Relaxed crystal structures

LiZnSb (F-43m), relaxed in r2SCANh:
{"group": "F-43m", "cell": {"a": 6.342}, "sites": [["Li", "4a", 0, 0, 0], ["Zn", "4b", 0.5, 0.5, 0.5], ["Sb", "4c", 0.25, 0.25, 0.25]]}
